Relaxed structures: Ta on Ga2AsP(001)

The contact is strained to fit the semiconductor's face, in one or more orientations, and the learned potential PET-MAD chose the terminations. DFT then relaxed each cell, with the semiconductor's middle held.

A periodic cell with two interfaces (As20Ga37P21Ta45), relaxed in r2SCAN:
123
Lattice="7.8608 0 0 0 7.8615 0 -1.3436 -3.2616 40.3565" pbc="T T T"
As 0 1.965 1.39
As 3.93 1.965 1.39
As 0 5.896 1.39
As 3.93 5.896 1.39
Ga 1.965 1.965 2.83
Ga 5.896 1.965 2.83
Ga 1.965 5.896 2.83
Ga 5.896 5.896 2.83
P 1.965 0 4.172
P 5.896 0 4.172
P 1.965 3.931 4.172
P 5.896 3.931 4.172
Ga 0 0 5.513
Ga 3.93 0 5.513
Ga 0 3.931 5.513
Ga 3.93 3.931 5.513
As -0.005 1.962 6.902
As 3.923 1.961 6.973
As -0.002 5.896 6.98
As 3.923 5.897 6.971
Ga 5.944 1.9 8.367
Ga 1.902 2.011 8.37
Ga 1.968 5.866 8.44
Ga 5.883 5.93 8.428
P 5.845 3.884 9.644
P 1.974 0.041 9.678
P 1.834 3.912 9.845
P 5.99 0.003 9.86
Ga 3.933 0.657 10.91
Ga 3.898 3.234 10.867
Ga -0.254 3.748 11.237
Ga 0.179 0.103 11.274
As -0.038 5.79 12.893
As 3.104 -0.542 13.002
As 1.565 2.616 13.032
As 4.698 4.266 13.006
P 6.248 1.068 13.199
Ta 0.73 0.306 14.002
Ta 3.927 1.842 14.039
Ta 7.031 3.371 13.991
Ta 2.297 4.982 14.076
Ta 5.502 6.61 14.053
Ta 3.126 -0.496 15.712
Ta 1.556 2.624 15.737
Ta 4.669 4.194 15.711
Ta -0.035 5.766 15.661
Ta 6.238 1.049 15.767
Ta 5.466 -1.32 17.221
Ta 0.76 0.256 17.204
Ta 3.889 1.844 17.217
Ta 7.037 3.431 17.215
Ta 2.32 4.994 17.213
Ta 3.115 -0.512 18.74
Ta 6.258 1.054 18.744
Ta 1.525 2.634 18.735
Ta 4.678 4.2 18.742
Ta -0.034 5.769 18.724
Ta 5.465 -1.308 20.229
Ta 0.754 0.268 20.218
Ta 3.893 1.844 20.229
Ta 7.034 3.416 20.234
Ta 2.318 4.992 20.209
Ta 3.107 -0.529 21.728
Ta 6.256 1.052 21.695
Ta 1.538 2.631 21.711
Ta 4.667 4.21 21.705
Ta -0.036 5.775 21.706
Ta 5.462 -1.296 23.232
Ta 0.751 0.261 23.244
Ta 3.902 1.836 23.232
Ta 7.025 3.407 23.216
Ta 2.332 5.007 23.245
Ta 3.097 -0.488 24.747
Ta 6.253 1.048 24.704
Ta 1.536 2.608 24.657
Ta -0.043 5.779 24.72
Ta 4.686 4.213 24.759
Ta -0.815 3.389 26.349
Ta 5.529 -1.315 26.356
Ta 3.879 1.908 26.392
Ta 2.315 4.962 26.428
Ta 0.706 0.273 26.51
P 1.486 2.659 27.185
P 0.023 -2.111 27.303
P 6.153 1.067 27.252
Ga 3.189 -0.517 27.439
P 4.679 4.233 27.389
Ga 6.502 4.565 29.056
Ga 2.512 4.743 29.085
Ga 2.005 0.685 29.235
Ga -0.58 0.636 29.312
As 2.58 2.699 30.533
As 6.477 -1.328 30.557
As 6.591 2.625 30.591
As 2.536 -1.269 30.699
Ga 4.551 2.615 31.994
Ga 0.566 -1.355 32.092
Ga 4.54 -1.275 32.064
Ga 0.667 2.683 32.072
P 0.611 0.669 33.383
P 4.559 0.684 33.397
P 4.557 4.588 33.374
P 0.617 4.59 33.452
Ga 2.587 0.669 34.747
Ga 6.517 0.669 34.747
Ga 2.587 4.6 34.747
Ga 6.517 4.6 34.747
As 2.587 -1.296 36.186
As 6.517 -1.296 36.186
As 2.587 2.635 36.186
As 6.517 2.635 36.186
Ga 0.622 -1.296 37.625
Ga 4.552 -1.296 37.625
Ga 0.622 2.635 37.625
Ga 4.552 2.635 37.625
P 0.622 0.669 38.967
P 4.552 0.669 38.967
P 0.622 4.6 38.967
P 4.552 4.6 38.967
Ga 2.587 0.669 40.308
Ga 6.517 0.669 40.308
Ga 2.587 4.6 40.308
Ga 6.517 4.6 40.308

A periodic cell with two interfaces (As25Ga45P25Ta53), relaxed in r2SCAN:
148
Lattice="3.9304 3.9307 0 -11.7912 7.8615 0 4.591 -1.8081 38.3528" pbc="T T T"
As 0 1.965 1.39
As -7.861 5.896 1.39
As -3.93 5.896 1.39
As 0 5.896 1.39
As -7.861 9.827 1.39
Ga -1.965 1.965 2.83
Ga 1.965 1.965 2.83
Ga -5.896 5.896 2.83
Ga -1.965 5.896 2.83
Ga -5.896 9.827 2.83
P -1.965 3.931 4.172
P 1.965 3.931 4.172
P -9.826 7.862 4.172
P -5.896 7.862 4.172
P -1.965 7.861 4.172
Ga -3.93 3.931 5.513
Ga 0 3.931 5.513
Ga 3.93 3.931 5.513
Ga -7.861 7.861 5.513
Ga -3.93 7.861 5.513
As -3.922 5.884 6.933
As -0.06 5.909 6.937
As -7.845 9.808 6.929
As 0.017 1.963 6.98
As -7.854 5.904 6.979
Ga -2.029 1.998 8.335
Ga 2.034 1.916 8.409
Ga -5.843 5.86 8.396
Ga -2.009 5.909 8.427
Ga -5.923 9.818 8.406
P 1.973 3.939 9.611
P -5.743 7.853 9.707
P -2.009 3.953 9.755
P -9.845 7.809 9.845
P -2 7.843 9.811
Ga 0.034 3.317 10.837
Ga -7.673 7.287 10.86
Ga -3.937 3.788 11.137
Ga -0.347 0.815 11.192
Ga -3.862 8.278 11.3
Ta -9.935 7.529 12.471
As -4.938 5.86 12.569
As -7.664 9.281 12.635
As 0.988 4.967 12.658
Ta -7.563 6.289 13.434
Ta -5.48 8.246 13.613
Ta 2.893 3.499 13.691
Ta -0.373 6.939 13.699
As -2.162 4.839 14.032
As 0.848 1.547 14.122
Ta -3.239 7.173 14.899
Ta -1.902 2.011 14.972
Ta -6.588 10.481 15.034
Ta 0.105 3.963 15.051
Ta -5.277 5.226 15.054
Ta -8.53 8.478 15.08
Ta -6.202 7.495 16.323
Ta -4.27 9.48 16.287
Ta 2.247 2.891 16.432
Ta -0.998 6.202 16.359
Ta -2.976 4.204 16.482
Ta 0.259 0.893 16.576
Ta 4.543 1.906 17.724
Ta -3.954 6.534 17.716
Ta 2.591 -0.077 17.822
Ta -0.651 3.235 17.808
Ta -5.907 4.548 17.753
Ta 1.292 5.215 17.786
Ta -1.624 5.571 19.089
Ta -6.854 6.854 19.105
Ta -4.885 8.831 19.068
Ta 1.608 2.249 19.205
Ta -3.594 3.598 19.17
Ta 3.568 4.217 19.245
Ta 3.929 1.28 20.486
Ta -1.281 2.639 20.544
Ta 0.69 4.608 20.549
Ta -4.546 5.906 20.486
Ta -2.58 7.865 20.526
Ta 5.896 3.247 20.575
Ta -2.215 4.983 21.844
Ta -5.499 8.22 21.758
Ta -7.482 6.191 21.876
Ta -0.296 6.934 21.864
Ta 0.925 1.638 21.953
Ta 2.959 3.533 21.98
Ta 3.22 0.56 23.173
Ta 1.924 5.986 23.204
Ta -3.283 7.153 23.315
Ta 5.201 2.452 23.377
Ta 0.004 3.927 23.384
Ta -5.188 5.178 23.377
P -6.22 7.508 23.946
P -2.621 4.473 24.277
Ta 0.075 0.977 24.629
Ta -0.711 6.395 24.665
Ta -4.132 9.739 24.705
Ta 2.233 2.703 24.814
P 2.178 -0.039 25.406
P 1.392 5.02 25.423
P -2.334 8.129 25.473
Ta 4.47 0.472 25.999
Ga -4.859 7.336 26.149
Ta -2.794 5.83 26.418
Ga 4.027 2.995 26.777
Ga 0.935 2.305 27.15
Ga -7.265 5.921 27.322
Ga -0.019 5.975 27.325
As -3.213 4.144 28.44
As -3.179 7.753 28.541
As 4.607 0.269 28.587
As 0.583 4.112 28.722
As 4.591 4.301 28.687
Ga -5.157 7.966 30.015
Ga -1.225 8.032 30.005
Ga 2.655 0.156 30.074
Ga -1.386 4.05 30.09
Ga 2.601 4.156 30.088
P 2.629 2.144 31.393
P 6.573 2.092 31.373
P -5.236 6.037 31.393
P -1.302 6.061 31.384
P -1.325 2.135 31.454
Ga 0.661 2.123 32.743
Ga 4.591 2.123 32.743
Ga -7.2 6.053 32.743
Ga -3.27 6.053 32.743
Ga 0.661 6.053 32.743
As 4.591 0.157 34.182
As -3.27 4.088 34.182
As 0.661 4.088 34.182
As 4.591 4.088 34.182
As -3.27 8.019 34.182
Ga 2.626 0.157 35.621
Ga -1.305 4.088 35.621
Ga 2.626 4.088 35.621
Ga -5.235 8.019 35.621
Ga -1.305 8.019 35.621
P -1.305 2.123 36.963
P 2.626 2.123 36.963
P 6.556 2.123 36.963
P -5.235 6.053 36.963
P -1.305 6.053 36.963
Ga 0.661 2.123 38.304
Ga 4.591 2.123 38.304
Ga -7.2 6.053 38.304
Ga -3.27 6.053 38.304
Ga 0.661 6.053 38.304

A periodic cell with two interfaces (As29Ga54P31Ta72), relaxed in r2SCAN:
186
Lattice="3.9304 3.9307 0 -11.7912 11.7922 0 0.0628 -2.7406 39.8052" pbc="T T T"
As 0 1.965 1.39
As -3.93 5.896 1.39
As 0 5.896 1.39
As -7.861 9.827 1.39
As -3.93 9.827 1.39
As -7.861 13.758 1.39
Ga -1.965 1.965 2.83
Ga 1.965 1.965 2.83
Ga -5.896 5.896 2.83
Ga -1.965 5.896 2.83
Ga -9.826 9.827 2.83
Ga -5.896 9.827 2.83
P -1.965 3.931 4.172
P 1.965 3.931 4.172
P -5.896 7.861 4.172
P -1.965 7.861 4.172
P -9.826 11.792 4.172
P -5.896 11.792 4.172
Ga 0 0 5.513
Ga -3.93 3.931 5.513
Ga 0 3.931 5.513
Ga -7.861 7.862 5.513
Ga -3.93 7.861 5.513
Ga -7.861 11.792 5.513
As -7.945 9.824 6.9
As -7.91 13.763 6.945
As -0.008 1.964 6.972
As -3.886 5.893 6.967
As 0.041 5.903 6.958
As -3.895 9.827 6.956
Ga -5.965 9.862 8.243
Ga 1.943 1.964 8.431
Ga -5.832 5.925 8.424
Ga -1.897 5.92 8.407
Ga -9.895 9.834 8.378
Ga -1.949 1.956 8.45
P -5.877 7.973 9.642
P -9.828 11.762 9.743
P -6.009 11.755 9.653
P 1.972 3.913 9.848
P -1.897 3.967 9.759
P -1.857 7.855 9.871
Ga -7.894 7.355 10.74
Ga -3.954 8.807 10.861
Ga -3.711 4.692 11.143
Ga -7.881 11.266 11.101
Ga 0.05 -0.187 11.201
Ga 0 4.08 11.26
Ta -2.302 7.21 12.445
As -0.88 2.043 12.921
As 0.188 6.708 12.935
As -4.952 7.622 12.861
As -7.23 13.022 12.881
P 1.793 1.614 13.029
As -8.113 8.237 13.045
Ta -2.858 9.652 13.746
Ta 0.55 -0.358 13.842
Ta 1.636 3.985 13.792
Ta -1.113 4.608 13.809
Ta -3.925 5.255 13.787
Ta -8.381 10.768 13.765
Ta -5.708 10.062 13.891
Ta -2.586 2.567 15.242
Ta -1.454 7.07 15.19
Ta -5.986 12.59 15.19
Ta -8.766 13.202 15.228
Ta 0.226 2.009 15.306
Ta -4.205 7.596 15.336
Ta -7.064 8.082 15.389
Ta 2.645 3.872 16.539
Ta -0.149 4.466 16.529
Ta -7.452 10.578 16.517
Ta -10.255 11.133 16.531
Ta -2.938 5.008 16.565
Ta -5.751 5.527 16.591
Ta -4.677 9.989 16.579
Ta 1.172 1.84 17.926
Ta -1.645 2.438 17.92
Ta -0.513 6.892 17.908
Ta -8.934 8.53 17.921
Ta -7.805 13.02 17.88
Ta -3.303 7.419 18.009
Ta -6.105 7.961 18.011
Ta -0.361 -0.192 19.222
Ta -9.304 11.007 19.209
Ta 0.755 4.347 19.28
Ta -2.014 4.857 19.329
Ta -4.795 5.374 19.341
Ta -3.693 9.866 19.342
Ta -6.511 10.444 19.291
Ta 2.07 1.735 20.509
Ta -0.739 2.311 20.641
Ta -6.868 12.931 20.559
Ta -3.507 2.809 20.736
Ta -2.349 7.29 20.749
Ta -5.164 7.861 20.714
Ta -7.993 8.419 20.67
Ta 0.579 -0.268 21.842
Ta -8.377 10.886 21.927
Ta 1.688 4.205 22
Ta -1.094 4.7 22.121
Ta -3.902 5.271 22.077
Ta -6.691 5.861 22.1
Ta -5.567 10.341 22.069
Ta 3.005 1.601 23.082
Ta -9.869 8.872 23.277
Ta 0.217 2.15 23.372
Ta -7.091 8.349 23.4
Ta -2.571 2.622 23.533
Ta -1.42 7.156 23.472
Ta -4.25 7.744 23.472
Ta -10.202 11.318 24.446
Ta -1.149 -0.001 24.647
Ta -2.89 5.07 24.708
Ta -5.735 5.706 24.813
Ta -4.578 10.268 24.756
Ta -7.431 10.85 24.779
Ta -0.041 4.429 24.921
P -7.74 13.381 25.282
Ta 1.376 1.721 26.057
Ta -4.456 3.03 26.091
Ta -3.367 7.493 26.119
Ta -6.174 8.309 26.102
Ta -1.669 2.349 26.248
Ta -9.324 8.929 26.202
P -9.237 11.356 26.847
P -6.006 10.612 26.901
P 1.682 3.934 26.961
P -1.943 4.892 27.052
Ta 0.129 -0.799 27.257
P -5.565 4.929 27.309
Ta -7.55 6.369 27.481
Ga -7.515 12.474 28.219
Ga 0.228 5.444 28.342
Ga -4.957 8.092 28.41
Ga -0.087 1.621 28.499
Ga -7.756 8.894 28.553
Ga -3.664 5.042 28.771
As 0.051 -0.614 29.879
As 0.053 3.449 30.005
As -7.748 10.853 30.029
As -7.812 6.811 30.056
As -3.813 3.124 30.191
As -3.912 6.972 30.225
Ga 2.04 3.216 31.417
Ga -9.79 11.041 31.402
Ga -5.822 10.966 31.513
Ga -1.833 3.194 31.563
Ga -5.91 7.001 31.582
Ga -1.87 7.124 31.563
P 2.039 1.216 32.784
P -9.773 9.06 32.802
P -1.875 1.201 32.853
P -5.846 5.094 32.927
P -1.906 5.148 32.879
P -5.842 9.016 32.868
Ga 0.063 1.19 34.196
Ga -3.868 5.121 34.196
Ga 0.063 5.121 34.196
Ga -7.798 9.052 34.196
Ga -3.868 9.052 34.196
Ga -7.798 12.982 34.196
As 0.063 -0.775 35.634
As -3.868 3.156 35.634
As 0.063 3.156 35.634
As -7.798 7.086 35.634
As -3.868 7.086 35.634
As -7.798 11.017 35.634
Ga -1.902 3.156 37.074
Ga 2.028 3.156 37.074
Ga -5.833 7.086 37.074
Ga -1.902 7.086 37.074
Ga -9.763 11.017 37.074
Ga -5.833 11.017 37.074
P -1.902 1.19 38.416
P 2.028 1.19 38.416
P -5.833 5.121 38.416
P -1.902 5.121 38.416
P -9.763 9.052 38.416
P -5.833 9.052 38.416
Ga 0.063 1.19 39.757
Ga -3.868 5.121 39.757
Ga 0.063 5.121 39.757
Ga -7.798 9.052 39.757
Ga -3.868 9.052 39.757
Ga -7.798 12.982 39.757
